Relaxed point defects in MgCd7Te8 (F-43m)

Each is one defect in a periodic cell, named by the atoms that it adds and removes. Nearby atoms may have rearranged, and its site needn't be the most stable one. Unless it was free, the lattice is the bulk crystal's, which may come from another functional.

Sb in place of one Cd atom (Cd27Mg4SbTe32, charge +3), relaxed in r2SCAN+rVV10:
64
Lattice="0 13.0135 0 -13.0135 0 0 0 0 13.0135" pbc="T T T"
Cd -9.774 3.24 0.021
Cd -0.01 6.523 0.004
Cd -3.231 9.785 0.001
Cd -6.493 13.006 0.004
Te -11.406 1.61 1.609
Te -4.871 1.644 1.635
Te -8.101 4.911 1.571
Te -1.639 4.876 1.639
Te -11.369 8.141 1.636
Te -4.893 8.125 1.569
Te -8.139 11.373 1.635
Te -1.591 11.422 1.585
Cd -9.775 0.008 3.238
Cd -13.005 3.239 3.243
Cd -6.616 3.193 3.185
Cd -9.825 6.391 3.183
Cd -3.196 6.622 3.184
Cd -6.394 9.821 3.189
Cd -0.01 9.784 3.224
Cd -3.23 13.003 3.225
Te -8.115 1.593 4.897
Te -1.641 1.645 4.866
Te -11.416 4.893 4.901
Te -4.891 4.913 4.887
Te -8.103 8.12 4.884
Te -1.578 8.121 4.884
Te -11.368 11.375 4.865
Te -4.89 11.435 4.887
Cd -9.838 3.167 6.414
Cd -3.194 9.816 6.389
Mg -6.496 0.009 6.492
Mg -13.004 6.516 6.489
Sb -6.532 6.482 6.52
Cd -0.01 13.004 6.487
Cd -3.188 3.192 6.615
Cd -9.821 9.825 6.611
Te -4.901 1.594 8.113
Te -1.574 4.912 8.096
Te -11.422 8.112 8.11
Te -4.895 8.115 8.093
Te -8.101 11.437 8.095
Te -1.642 11.37 8.132
Te -11.393 1.616 8.15
Te -8.149 4.862 8.151
Cd -3.244 0.004 9.769
Cd -6.405 3.171 9.844
Cd -0.025 3.238 9.771
Cd -3.187 6.392 9.818
Cd -9.846 6.601 9.837
Cd -13.006 9.769 9.77
Cd -6.619 9.822 9.816
Cd -9.773 12.984 9.771
Te -8.154 1.622 11.387
Te -1.615 1.606 11.4
Te -11.394 4.86 11.389
Te -4.899 4.898 11.422
Te -8.119 8.111 11.415
Te -1.64 8.143 11.363
Te -11.407 11.398 11.403
Te -4.875 11.374 11.362
Mg -13.002 0.012 12.997
Cd -3.24 3.237 13.006
Mg -6.5 6.518 13
Cd -9.775 9.768 13.004

Sb in place of one Cd atom (Cd27Mg4SbTe32, charge -1), loosely relaxed in r2SCAN+rVV10:
64
Lattice="0 13.0135 0 -13.0135 0 0 0 0 13.0135" pbc="T T T"
Mg -12.997 0.015 0.016
Cd -3.272 3.24 0.043
Cd -9.782 9.719 0.067
Cd -3.237 9.77 0.099
Te -8.083 4.907 1.541
Te -11.382 1.633 1.613
Te -4.919 1.618 1.637
Te -1.574 4.907 1.566
Te -8.11 11.446 1.561
Te -11.354 8.044 1.68
Te -4.898 8.118 1.674
Te -1.567 11.429 1.656
Cd -0.012 3.269 3.244
Cd -9.743 13.007 3.249
Cd -3.274 0.009 3.268
Cd -6.578 3.301 3.303
Cd -3.16 6.53 3.259
Cd -12.981 9.717 3.266
Cd -6.47 9.873 3.253
Cd -9.642 6.369 3.381
Te -4.564 4.607 4.739
Te -8.454 8.539 4.707
Te -8.129 1.594 4.919
Te -1.606 1.627 4.883
Te -11.443 4.871 4.936
Te -11.399 11.424 4.885
Te -1.615 8.164 4.951
Te -4.842 11.403 4.958
Sb -7.062 6.031 5.624
Mg -6.481 0.016 6.507
Cd -9.802 3.208 6.536
Mg -13.006 6.538 6.514
Cd -0.041 12.987 6.493
Cd -3.097 3.22 6.674
Cd -3.365 9.644 6.676
Cd -9.81 9.949 6.701
Te -5.069 7.938 8.026
Te -4.865 1.61 8.149
Te -8.15 4.868 8.103
Te -1.647 11.363 8.139
Te -11.432 1.574 8.16
Te -1.568 4.991 8.205
Te -11.405 8.151 8.154
Te -8.015 11.456 8.215
Cd -3.31 6.684 9.74
Cd -6.332 9.691 9.742
Cd -9.745 0.003 9.793
Cd -13.008 3.267 9.78
Cd -6.424 3.333 9.76
Cd -9.687 6.582 9.763
Cd 0 9.795 9.805
Cd -3.223 13.009 9.796
Te -8.104 1.693 11.337
Te -11.331 4.907 11.341
Te -1.596 1.628 11.431
Te -4.828 4.941 11.417
Te -8.078 8.18 11.42
Te -1.622 8.179 11.427
Te -11.377 11.41 11.445
Te -4.83 11.38 11.421
Cd -6.484 0.043 12.946
Cd -9.753 3.264 13
Cd -12.957 6.54 12.967
Mg -6.475 6.539 12.99

Sb in place of one Cd atom (Cd55Mg8SbTe64, charge +1), relaxed in r2SCAN+rVV10:
128
Lattice="-13.0135 0 13.0135 0 13.0135 13.0135 -13.0135 13.0135 0" pbc="T T T"
Cd -3.239 3.237 0.007
Mg -6.502 6.491 0.027
Cd -9.776 9.771 0.014
Cd -0.01 3.234 3.239
Cd -9.776 13.016 3.247
Cd -3.25 0.001 3.25
Cd -6.514 3.251 3.261
Cd -9.765 6.511 3.258
Cd -3.258 6.517 3.258
Cd -6.509 9.758 3.255
Te -4.882 4.875 4.881
Te -8.134 8.128 4.886
Te -11.388 11.382 4.881
Te -14.64 14.633 4.884
Mg -6.512 0.003 6.516
Cd -3.261 3.249 6.509
Mg -12.999 6.483 6.515
Cd -6.51 6.502 6.509
Mg -0.024 6.49 6.507
Cd -16.2 9.822 6.461
Cd -9.767 9.755 6.51
Cd -3.257 9.758 6.505
Cd -13.001 13.022 6.502
Mg -6.506 12.979 6.509
Cd -9.806 16.223 6.453
Te -8.141 4.874 8.139
Te -11.409 8.102 8.111
Te -4.885 8.128 8.134
Te -8.121 11.388 8.117
Te -17.921 14.618 8.114
Te -11.396 14.633 8.145
Te -14.638 17.904 8.118
Te -14.622 11.405 8.154
Cd -9.782 0.011 9.782
Cd -6.51 3.25 9.759
Cd -16.225 6.477 9.811
Cd -9.762 6.516 9.76
Cd -3.257 6.51 9.761
Cd -19.581 9.827 9.839
Cd -12.986 9.762 9.757
Cd -6.515 9.755 9.763
Cd -0.015 9.772 9.776
Cd -9.75 13.005 9.754
Cd -3.247 13.018 9.773
Cd -16.262 13.052 9.761
Cd -6.456 16.23 9.799
Cd -13.035 16.274 9.757
Cd -9.826 19.602 9.831
Te -11.388 4.871 11.386
Te -14.623 8.147 11.403
Te -8.111 8.1 11.408
Te -17.869 11.402 11.403
Te -11.394 11.405 11.401
Te -4.884 11.382 11.385
Te -21.146 14.632 11.397
Te -14.606 14.616 11.414
Te -8.14 14.637 11.397
Te -17.915 17.903 11.395
Te -11.397 17.878 11.398
Te -14.644 21.142 11.393
Cd -9.782 3.233 13.012
Cd -13.007 6.494 13.019
Mg -6.511 6.485 12.997
Cd -16.268 9.759 13.041
Cd -9.751 9.759 12.988
Cd -3.258 9.763 13.014
Cd -19.525 13.01 13.023
Mg -13.004 13.002 13.013
Cd -6.502 13.019 13.008
Cd -16.263 16.271 12.983
Cd -9.755 16.276 13.034
Cd -13.007 19.523 13.007
Mg -13.024 26 13.025
Te -14.644 4.879 14.646
Te -17.916 8.111 14.628
Te -11.389 8.145 14.636
Te -21.15 11.384 14.648
Te -14.617 11.405 14.625
Te -8.144 11.394 14.635
Te -24.433 14.605 14.619
Te -17.872 14.623 14.623
Te -11.406 14.619 14.613
Te -4.882 14.637 14.644
Te -21.143 17.896 14.61
Te -14.618 17.871 14.619
Te -8.119 17.908 14.64
Te -17.922 21.115 14.602
Te -11.394 21.143 14.644
Te -14.636 24.4 14.633
Cd -9.807 6.459 16.227
Cd -6.454 9.81 16.216
Cd -19.571 16.201 16.209
Cd -16.195 19.578 16.196
Cd -13.04 9.754 16.273
Cd -16.268 12.996 16.271
Cd -9.756 13.05 16.265
Cd -12.988 16.268 16.265
Cd -13.021 22.774 16.27
Te -17.778 17.79 17.764
Te -14.627 8.107 17.921
Te -17.911 11.392 17.909
Te -11.391 11.392 17.874
Te -21.125 14.595 17.919
Te -14.62 14.621 17.881
Te -8.112 14.617 17.926
Te -24.441 17.901 17.905
Te -11.398 17.903 17.914
Te -14.6 21.115 17.927
Te -21.211 21.218 17.855
Te -17.911 24.43 17.917
Cd -13.015 13.002 19.525
Cd -9.762 16.263 19.52
Sb -19.502 19.487 19.526
Cd -9.83 9.821 19.591
Cd -16.217 16.21 19.562
Te -14.648 11.383 21.15
Te -17.917 14.601 21.125
Te -11.397 14.632 21.149
Te -14.62 17.899 21.143
Te -24.456 21.125 21.13
Te -21.144 24.434 21.148
Te -17.832 21.25 21.224
Te -21.27 17.818 21.26
Cd -13.02 16.249 22.79
Te -14.618 14.604 24.434
Te -17.903 17.905 24.437
Te -24.424 24.408 24.425
Te -21.124 21.126 24.459

Sb in place of one Cd atom (Cd55Mg8SbTe64, atomic moments summing to 0.5 μB), relaxed in r2SCAN+rVV10:
128
Lattice="-13.0135 0 13.0135 0 13.0135 13.0135 -13.0135 13.0135 0" pbc="T T T"
Cd -3.265 6.509 3.264
Cd -6.51 9.752 3.263
Cd -9.78 13.007 3.275
Cd -13.025 16.249 3.275
Te -4.889 4.867 4.889
Te -8.146 8.123 4.89
Te -11.406 11.366 4.895
Te -14.661 14.621 4.896
Cd -6.515 6.501 6.514
Cd -9.773 9.75 6.528
Cd -16.225 9.805 6.532
Cd -3.265 9.752 6.509
Cd -12.981 13.048 6.52
Mg -6.516 12.998 6.515
Cd -16.28 16.258 6.529
Mg -13.025 19.508 6.517
Te -8.142 4.87 8.142
Te -11.422 8.101 8.123
Te -4.89 8.123 8.146
Te -8.128 11.391 8.127
Te -17.927 14.607 8.124
Te -11.355 14.675 8.138
Te -14.637 17.901 8.127
Te -14.597 11.431 8.154
Cd -9.77 6.508 9.769
Cd -6.53 9.75 9.772
Cd -13.01 9.754 9.774
Cd -16.274 13.023 9.775
Cd -9.766 13.014 9.763
Cd -3.276 13.007 9.778
Cd -19.524 16.259 9.77
Cd -13.019 16.265 9.766
Cd -16.279 19.502 9.772
Cd -13.024 22.753 9.78
Cd -16.234 6.423 9.856
Cd -19.617 9.805 9.867
Te -11.396 4.865 11.396
Te -14.633 8.129 11.418
Te -8.123 8.1 11.423
Te -17.895 11.394 11.417
Te -11.408 11.406 11.406
Te -4.895 11.366 11.405
Te -21.159 14.627 11.398
Te -14.619 14.617 11.411
Te -8.138 14.675 11.353
Te -17.923 17.9 11.418
Te -11.354 17.889 11.353
Te -14.66 21.132 11.407
Cd -13.03 6.481 13.029
Cd -16.279 9.752 13.042
Cd -9.776 9.754 13.007
Cd -19.544 12.999 13.03
Mg -13.019 13.006 13.019
Cd -6.521 13.048 12.979
Cd -22.797 16.245 13.032
Cd -3.276 16.249 13.023
Cd -16.274 16.253 13.009
Cd -9.766 16.266 13.017
Mg -19.526 19.509 13.028
Cd -12.981 19.508 12.98
Mg -6.516 19.507 13.025
Cd -16.288 22.755 13.043
Cd -9.781 22.754 13.023
Mg -13.033 26.004 13.033
Te -17.924 8.104 14.63
Te -11.417 8.13 14.632
Te -14.629 11.4 14.63
Te -8.156 11.431 14.597
Te -24.439 14.604 14.636
Te -17.897 14.608 14.632
Te -11.411 14.619 14.619
Te -21.144 17.896 14.63
Te -14.596 17.872 14.595
Te -8.128 17.901 14.636
Te -14.643 24.398 14.643
Te -14.656 4.86 14.656
Te -21.167 11.372 14.655
Te -4.897 14.62 14.661
Te -17.932 21.109 14.654
Te -11.406 21.131 14.659
Cd -9.857 6.421 16.232
Cd -6.534 9.805 16.225
Cd -19.611 16.164 16.228
Cd -16.225 19.495 16.222
Cd -13.042 9.752 16.278
Cd -16.279 12.99 16.278
Cd -9.777 13.024 16.275
Cd -13.01 16.254 16.274
Cd -6.53 16.258 16.279
Cd -9.773 19.502 16.279
Cd -13.044 22.755 16.286
Cd -16.287 26.001 16.287
Te -17.741 17.649 17.734
Te -21.38 21.301 17.76
Te -14.63 8.104 17.925
Te -17.92 11.393 17.92
Te -11.417 11.394 17.896
Te -21.166 14.601 17.949
Te -14.632 14.608 17.898
Te -8.123 14.606 17.928
Te -24.437 17.872 17.943
Te -11.419 17.9 17.923
Te -14.655 21.107 17.931
Te -17.929 24.385 17.929
Sb -18.978 20.055 18.98
Cd -13.031 13 19.544
Cd -9.771 16.259 19.523
Mg -13.028 19.51 19.526
Mg -19.526 26.01 19.527
Cd -9.866 9.805 19.617
Cd -16.23 16.17 19.607
Cd -22.691 16.354 19.605
Te -20.967 18.085 20.963
Te -14.632 17.897 21.144
Te -21.144 24.413 21.145
Te -14.654 11.371 21.167
Te -17.947 14.602 21.163
Te -11.398 14.628 21.16
Te -24.441 21.094 21.168
Te -17.759 21.305 21.381
Cd -19.607 16.353 22.686
Cd -22.692 19.44 22.692
Cd -13.034 16.245 22.796
Cd -22.798 26.012 22.797
Te -14.636 14.602 24.439
Te -17.944 17.872 24.434
Te -21.167 21.093 24.442
Te -24.435 24.402 24.434

Sb in place of one Cd atom (Cd55Mg8SbTe64, charge +2, atomic moments summing to 0.6 μB), relaxed in r2SCAN+rVV10:
128
Lattice="-13.0135 0 13.0135 0 13.0135 13.0135 -13.0135 13.0135 0" pbc="T T T"
Cd -3.237 3.233 0.015
Mg -6.505 6.502 0.035
Cd -9.778 9.77 0.011
Cd -3.24 0.007 3.24
Cd -0.014 3.23 3.239
Cd -13.008 9.771 3.24
Cd -9.778 12.999 3.238
Cd -6.515 3.262 3.261
Cd -9.754 6.504 3.259
Cd -3.265 6.511 3.263
Cd -6.506 9.752 3.261
Te -4.884 4.876 4.883
Te -8.132 8.126 4.883
Te -11.386 11.378 4.888
Te -14.644 14.635 4.892
Cd -16.204 9.82 6.431
Cd -9.825 16.192 6.425
Mg -6.505 0.033 6.507
Cd -9.753 3.262 6.501
Cd -3.263 3.26 6.512
Mg -12.975 6.501 6.504
Cd -6.506 6.506 6.505
Mg -0.035 6.498 6.504
Cd -9.753 9.752 6.51
Cd -3.262 9.751 6.503
Cd -13.013 13.01 6.501
Mg -6.502 12.971 6.506
Te -8.132 4.879 8.129
Te -11.397 8.112 8.113
Te -4.882 8.126 8.131
Te -8.116 11.392 8.113
Te -17.914 14.629 8.115
Te -14.633 17.907 8.115
Te -14.641 11.385 8.156
Te -11.388 14.634 8.154
Cd -9.752 6.512 9.749
Cd -6.512 9.752 9.749
Cd -9.778 0.011 9.774
Cd -13.005 3.233 9.776
Cd -6.505 3.262 9.751
Cd -16.197 6.42 9.83
Cd -3.26 6.503 9.751
Cd -19.611 9.83 9.835
Cd -12.981 9.756 9.755
Cd -0.015 9.772 9.772
Cd -16.273 13.048 9.757
Cd -9.752 12.983 9.755
Cd -3.241 13.004 9.774
Cd -6.424 16.205 9.825
Cd -13.048 16.271 9.756
Cd -9.831 19.602 9.824
Te -11.383 4.883 11.38
Te -14.636 8.148 11.394
Te -8.114 8.111 11.395
Te -17.875 11.388 11.393
Te -11.403 11.403 11.408
Te -4.889 11.38 11.382
Te -21.138 14.638 11.383
Te -14.619 14.617 11.414
Te -8.149 14.639 11.389
Te -17.91 17.907 11.392
Te -11.39 17.873 11.387
Te -14.642 21.134 11.385
Cd -9.78 3.232 13
Cd -13.011 6.491 13.016
Mg -6.506 6.501 12.972
Cd -9.753 9.752 12.984
Cd -3.242 9.772 13.002
Cd -19.53 13.015 13.017
Mg -13.011 13.009 13.013
Cd -6.499 13.012 13.014
Cd -16.274 16.273 12.986
Cd -9.757 16.275 13.043
Cd -13.017 19.522 13.014
Mg -13.013 26.015 13.013
Cd -16.273 9.757 13.05
Te -14.644 4.883 14.648
Te -17.915 8.111 14.631
Te -11.388 8.146 14.643
Te -21.142 11.378 14.642
Te -14.62 11.408 14.624
Te -8.153 11.385 14.642
Te -24.421 14.614 14.621
Te -17.88 14.639 14.643
Te -11.412 14.621 14.618
Te -4.89 14.637 14.645
Te -21.129 17.91 14.592
Te -14.646 17.876 14.642
Te -8.116 17.91 14.632
Te -17.923 21.121 14.595
Te -11.389 21.134 14.642
Te -14.628 24.41 14.624
Cd -9.828 6.412 16.201
Cd -6.429 9.821 16.206
Cd -19.612 16.202 16.203
Cd -16.209 19.605 16.203
Cd -13.048 9.754 16.275
Cd -16.275 12.987 16.273
Cd -9.757 13.05 16.271
Cd -12.989 16.275 16.271
Te -17.853 17.843 17.846
Te -14.631 8.108 17.915
Te -17.909 11.389 17.909
Te -11.389 11.387 17.875
Te -21.124 14.586 17.918
Te -14.643 14.64 17.879
Te -8.113 14.628 17.915
Te -24.443 17.903 17.916
Te -11.394 17.906 17.908
Te -14.6 21.118 17.921
Te -21.195 21.182 17.853
Te -17.916 24.436 17.918
Cd -13.016 13.015 19.526
Sb -19.52 19.518 19.525
Cd -9.828 9.827 19.605
Cd -16.207 16.205 19.606
Te -14.645 11.382 21.138
Te -17.919 14.594 21.125
Te -11.385 14.639 21.137
Te -14.596 17.912 21.127
Te -24.447 21.12 21.121
Te -21.125 24.44 21.125
Te -21.197 17.843 21.193
Te -17.852 21.19 21.205
Te -14.621 14.614 24.422
Te -17.91 17.908 24.446
Te -21.126 21.116 24.445
Te -24.417 24.408 24.413

Sb in place of one Cd atom (Cd27Mg4SbTe32, charge +3), relaxed in HSE06:
64
Lattice="0 13.0135 0 -13.0135 0 0 0 0 13.0135" pbc="T T T"
Cd -9.776 3.238 0.016
Cd -0.01 6.516 0.004
Cd -6.499 13.005 0.004
Te -11.407 1.608 1.609
Te -4.875 1.643 1.636
Te -8.099 4.913 1.566
Te -1.644 4.877 1.642
Te -11.37 8.137 1.636
Te -4.894 8.123 1.568
Te -8.137 11.369 1.64
Te -1.592 11.422 1.587
Cd -9.776 0.004 3.238
Cd -13.01 3.238 3.24
Cd -6.627 3.184 3.176
Cd -9.831 6.382 3.175
Cd -3.19 6.627 3.181
Cd -6.389 9.825 3.184
Cd -0.005 9.784 3.225
Cd -3.23 13.008 3.225
Te -8.115 1.589 4.897
Te -1.642 1.644 4.869
Te -11.422 4.895 4.901
Te -4.913 4.924 4.907
Te -8.09 8.099 4.907
Te -1.577 8.121 4.886
Te -11.369 11.373 4.869
Te -4.891 11.436 4.888
Cd -9.844 3.164 6.405
Cd -3.189 9.822 6.385
Mg -6.494 0.01 6.49
Mg -13.002 6.519 6.489
Sb -6.524 6.49 6.516
Cd -0.01 13.003 6.492
Cd -3.179 3.185 6.624
Cd -9.829 9.834 6.621
Te -11.388 1.624 8.143
Te -4.902 1.59 8.111
Te -8.117 4.893 8.117
Te -1.569 4.913 8.095
Te -11.424 8.112 8.11
Te -4.915 8.097 8.085
Te -8.099 11.442 8.094
Te -1.645 11.368 8.131
Cd -3.243 0.001 9.77
Cd -6.402 3.165 9.847
Cd -0.02 3.236 9.771
Cd -3.178 6.383 9.825
Cd -9.85 6.607 9.841
Cd -13.011 9.771 9.771
Cd -6.629 9.832 9.824
Cd -9.776 12.991 9.771
Te -8.15 1.626 11.382
Te -1.614 1.606 11.401
Te -11.388 4.864 11.383
Te -4.9 4.897 11.422
Te -8.118 8.11 11.418
Te -1.641 8.139 11.364
Te -11.406 11.398 11.403
Te -4.876 11.373 11.363
Mg -13.002 0.012 12.997
Cd -3.24 3.236 13.009
Mg -6.497 6.518 12.997
Cd -9.776 9.77 13.008
Cd -3.23 9.786 13.012

Sb in place of one Cd atom (Cd27Mg4SbTe32, charge +2, atomic moments summing to 0.6 μB), relaxed in HSE06:
64
Lattice="0 13.0135 0 -13.0135 0 0 0 0 13.0135" pbc="T T T"
Cd -6.498 0.003 0.004
Cd -9.771 3.242 0.004
Cd 0.001 6.518 0.002
Cd -3.237 9.778 0.007
Te -11.404 1.613 1.6
Te -4.868 1.636 1.63
Te -8.102 4.91 1.571
Te -1.627 4.879 1.625
Te -11.377 8.144 1.631
Te -4.896 8.122 1.588
Te -8.135 11.385 1.625
Te -1.592 11.421 1.588
Cd -9.776 0.003 3.233
Cd -13.011 3.24 3.238
Cd -6.594 3.198 3.187
Cd -9.82 6.411 3.186
Cd -3.209 6.577 3.199
Cd -6.439 9.807 3.204
Cd -0.015 9.775 3.233
Cd -3.239 12.998 3.234
Te -8.172 8.153 4.847
Te -8.114 1.591 4.889
Te -1.632 1.632 4.865
Te -4.858 4.845 4.85
Te -11.418 4.893 4.896
Te -1.595 8.118 4.888
Te -11.382 11.384 4.864
Te -4.893 11.417 4.891
Cd -9.819 3.184 6.427
Cd -3.202 9.808 6.436
Mg -6.492 0.008 6.491
Cd -0.001 0 6.494
Mg -13.004 6.52 6.488
Sb -6.499 6.515 6.503
Cd -3.191 3.198 6.584
Cd -9.815 9.823 6.581
Te -11.384 1.627 8.139
Te -4.896 1.597 8.109
Te -8.146 4.864 8.143
Te -1.578 4.913 8.095
Te -11.416 8.118 8.107
Te -8.098 11.431 8.095
Te -1.626 11.386 8.133
Te -4.846 8.162 8.176
Cd -3.244 0.003 9.768
Cd -6.427 3.194 9.819
Cd -0.014 3.245 9.765
Cd -3.182 6.421 9.819
Cd -9.823 6.58 9.812
Cd -13.005 9.772 9.768
Cd -6.59 9.824 9.818
Cd -9.764 12.996 9.764
Te -8.138 1.628 11.381
Te -1.607 1.609 11.397
Te -11.387 4.875 11.381
Te -4.893 4.9 11.416
Te -8.116 8.114 11.411
Te -1.625 8.147 11.379
Te -11.398 11.406 11.399
Te -4.872 11.387 11.381
Mg -13.001 0.011 12.995
Cd -3.239 3.239 13.007
Mg -6.495 6.521 12.999
Cd -9.771 9.768 13.006

Sb in place of one Cd atom (Cd27Mg4SbTe32, charge +1), relaxed in HSE06:
64
Lattice="0 13.0135 0 -13.0135 0 0 0 0 13.0135" pbc="T T T"
Cd -6.499 0.023 0
Cd -9.764 3.249 0.003
Cd -3.239 3.242 0.005
Cd -12.991 6.515 0
Cd -9.771 9.773 0.005
Cd -3.251 9.764 0.032
Te -11.401 1.615 1.602
Te -4.858 1.619 1.63
Te -8.104 4.908 1.583
Te -1.608 4.884 1.614
Te -4.902 8.113 1.622
Te -11.394 8.155 1.63
Te -8.13 11.406 1.614
Te -1.597 11.417 1.602
Cd -9.774 0.001 3.242
Cd -6.57 3.195 3.194
Cd -0.001 3.241 3.244
Cd -9.819 6.442 3.193
Cd -3.228 6.519 3.229
Cd -6.497 9.787 3.231
Cd -0.031 9.764 3.258
Cd -3.251 12.981 3.259
Te -4.813 4.747 4.813
Te -8.268 8.2 4.812
Te -8.115 1.592 4.895
Te -1.617 1.613 4.868
Te -11.419 4.896 4.896
Te -1.622 8.113 4.906
Te -11.4 11.399 4.867
Te -4.9 11.39 4.908
Cd -9.781 3.23 6.449
Cd -12.992 0.022 6.506
Mg -6.494 0.001 6.499
Mg -13.01 6.52 6.496
Sb -6.431 6.583 6.464
Cd -3.219 9.792 6.506
Cd -3.193 3.192 6.566
Cd -9.823 9.821 6.564
Te -11.361 1.649 8.139
Te -4.893 1.594 8.12
Te -8.111 4.901 8.116
Te -1.587 4.909 8.106
Te -11.42 8.121 8.118
Te -8.103 11.42 8.108
Te -1.601 11.412 8.136
Te -4.784 8.225 8.303
Cd -3.238 0.003 9.776
Cd -6.446 3.231 9.79
Cd -0.005 3.253 9.765
Cd -3.172 6.451 9.837
Cd -9.784 6.565 9.787
Cd -13.009 9.776 9.776
Cd -6.56 9.833 9.838
Cd -9.757 13.005 9.764
Te -8.129 1.644 11.371
Te -1.597 1.617 11.404
Te -11.37 4.883 11.372
Te -4.887 4.9 11.422
Te -8.116 8.123 11.422
Te -1.606 8.154 11.413
Te -11.395 11.416 11.405
Te -4.86 11.407 11.412
Mg -13.004 0.009 13.008
Mg -6.492 6.521 13.01

Sb in place of one Cd atom (Cd27Mg4SbTe32, atomic moments summing to 0.5 μB), loosely relaxed in HSE06:
64
Lattice="0 13.0135 0 -13.0135 0 0 0 0 13.0135" pbc="T T T"
Cd -9.774 3.239 0.008
Cd -3.261 3.234 0.016
Mg -6.504 6.507 0.009
Cd -9.778 9.752 0.015
Mg -0.001 13.011 0.003
Cd -3.272 9.74 0.052
Te -11.41 1.6 1.617
Te -4.877 1.596 1.638
Te -8.121 4.89 1.61
Te -1.582 4.871 1.584
Te -11.414 8.133 1.637
Te -4.917 8.095 1.647
Te -8.142 11.433 1.583
Te -1.608 11.403 1.614
Cd -6.6 3.158 3.229
Cd -9.852 6.412 3.229
Cd -3.221 6.47 3.224
Cd -6.543 9.792 3.222
Cd -0.013 3.233 3.262
Cd -0.045 9.738 3.276
Cd -9.778 12.999 3.265
Cd -3.272 12.965 3.277
Te -4.763 4.676 4.765
Te -8.337 8.251 4.765
Te -8.159 1.583 4.937
Te -1.636 1.6 4.881
Te -11.431 4.854 4.936
Te -1.644 8.096 4.919
Te -11.413 11.376 4.882
Te -4.917 11.368 4.919
Sb -5.983 7.031 5.986
Cd -12.98 0.034 6.502
Mg -0.007 6.508 6.507
Cd -3.221 9.792 6.544
Mg -6.505 13.006 6.507
Cd -3.226 3.162 6.604
Cd -9.687 3.329 6.598
Cd -9.85 9.788 6.606
Te -7.96 5.053 7.962
Te -11.359 1.654 8.138
Te -1.608 4.893 8.126
Te -8.12 11.406 8.127
Te -1.581 11.431 8.143
Te -4.933 1.582 8.16
Te -11.429 8.079 8.161
Te -4.76 8.252 8.34
Cd -6.594 3.326 9.686
Cd -9.685 6.419 9.689
Cd -0.005 3.239 9.776
Cd -0.013 9.752 9.78
Cd -9.775 13.009 9.777
Cd -3.259 13 9.78
Cd -3.227 6.414 9.857
Cd -6.598 9.787 9.857
Te -1.614 1.602 11.415
Te -8.136 1.654 11.361
Te -11.358 4.876 11.361
Te -4.934 4.854 11.432
Te -8.157 8.08 11.433
Te -1.635 8.137 11.417
Te -11.411 11.398 11.413
Te -4.875 11.378 11.417
Cd -6.501 0.033 12.98
Cd -12.98 6.511 12.981

Sb in place of one Cd atom (Cd27Mg4SbTe32, charge -1), loosely relaxed in HSE06:
64
Lattice="0 13.0135 0 -13.0135 0 0 0 0 13.0135" pbc="T T T"
Mg -12.997 0.015 0.016
Cd -3.272 3.244 0.039
Cd -9.776 9.72 0.065
Cd -3.234 9.774 0.095
Te -8.081 4.905 1.544
Te -11.383 1.632 1.606
Te -4.909 1.619 1.635
Te -1.583 4.903 1.578
Te -8.114 11.443 1.571
Te -11.346 8.048 1.682
Te -4.897 8.12 1.67
Te -1.565 11.43 1.655
Cd -0.01 3.266 3.243
Cd -3.271 0.01 3.27
Cd -6.583 3.29 3.298
Cd -3.177 6.524 3.268
Cd -12.977 9.718 3.266
Cd -6.476 9.861 3.259
Cd -9.745 13.011 3.251
Cd -9.629 6.35 3.397
Te -4.603 4.616 4.742
Te -8.45 8.514 4.706
Te -8.128 1.594 4.923
Te -1.608 1.632 4.885
Te -11.444 4.868 4.942
Te -1.61 8.156 4.947
Te -11.394 11.419 4.887
Te -4.852 11.409 4.954
Sb -7.041 6.071 5.655
Mg -6.483 0.019 6.507
Cd -9.805 3.206 6.534
Mg -13.003 6.537 6.513
Cd -0.035 12.992 6.493
Cd -3.111 3.229 6.662
Cd -3.358 9.651 6.665
Cd -9.8 9.938 6.691
Te -5.053 7.953 8.039
Te -4.865 1.61 8.146
Te -8.146 4.876 8.066
Te -11.404 8.154 8.149
Te -1.643 11.37 8.141
Te -11.428 1.579 8.166
Te -1.564 4.981 8.196
Te -8.023 11.461 8.208
Cd -6.435 3.336 9.743
Cd -9.686 6.575 9.749
Cd -3.303 6.672 9.742
Cd -6.344 9.697 9.741
Cd -9.745 0.005 9.796
Cd -13.005 3.268 9.784
Cd 0.001 9.795 9.803
Cd -3.224 13.011 9.797
Te -8.103 1.694 11.336
Te -11.328 4.91 11.341
Te -1.593 1.627 11.432
Te -4.842 4.94 11.415
Te -8.077 8.168 11.419
Te -1.619 8.175 11.429
Te -11.379 11.411 11.447
Te -4.834 11.381 11.422
Cd -6.488 0.042 12.954
Cd -9.75 3.265 12.998
Cd -12.958 6.535 12.979
Mg -6.476 6.537 12.996
